Relaxed crystal structures

ScGa2 (Imma), relaxed in r2SCAN+rVV10:
{"group": "Imma", "cell": {"a": 4.078, "b": 6.572, "c": 7.831}, "sites": [["Sc", "4e", 0, 0.25, 0.0586], ["Ga", "8h", 0, 0.0461, 0.6591]]}

Lu5Ga3 (P63/mcm), relaxed in r2SCAN+rVV10:
{"group": "P6_3/mcm", "cell": {"a": 8.354, "c": 6.218}, "sites": [["Lu", "4d", "1/3", "2/3", 0], ["Lu", "6g", 0.243, 0, 0.25], ["Ga", "6g", 0.6002, 0, 0.25]]}

La2NiGa10 (I4/mmm), relaxed in r2SCAN+rVV10:
{"group": "I4/mmm", "cell": {"a": 4.322, "c": 25.991}, "sites": [["La", "4e", 0, 0, 0.1433], ["Ni", "2a", 0, 0, 0], ["Ga", "4d", 0, 0.5, 0.25], ["Ga", "4e", 0, 0, 0.3036], ["Ga", "4e", 0, 0, 0.3969], ["Ga", "8g", 0, 0.5, 0.0484]]}

LaNiGa (P21/c), relaxed in r2SCAN+rVV10:
{"group": "P2_1/c", "cell": {"a": 5.95, "b": 6.344, "c": 7.903, "beta": 124.85}, "sites": [["La", "4e", 0.208, 0.1387, 0.4121], ["Ni", "4e", 0.3665, 0.6071, 0.3319], ["Ga", "4e", 0.2689, 0.632, 0.585]]}

ThGa2 (P6/mmm), relaxed in r2SCAN+rVV10:
{"group": "P6/mmm", "cell": {"a": 4.22, "c": 4.27}, "sites": [["Th", "1a", 0, 0, 0], ["Ga", "2d", "1/3", "2/3", 0.5]]}

ZrV2Ga4 (I4/mmm), relaxed in r2SCAN+rVV10:
{"group": "I4/mmm", "cell": {"a": 6.433, "c": 5.196}, "sites": [["Zr", "2a", 0, 0, 0], ["V", "4d", 0, 0.5, 0.25], ["Ga", "8h", 0.3033, 0.3033, 0]]}

Ti3Ga (P63/mmc), relaxed in r2SCAN+rVV10:
{"group": "P6_3/mmc", "cell": {"a": 5.667, "c": 4.608}, "sites": [["Ti", "6h", 0.8294, 0.6588, 0.25], ["Ga", "2c", "1/3", "2/3", 0.25]]}
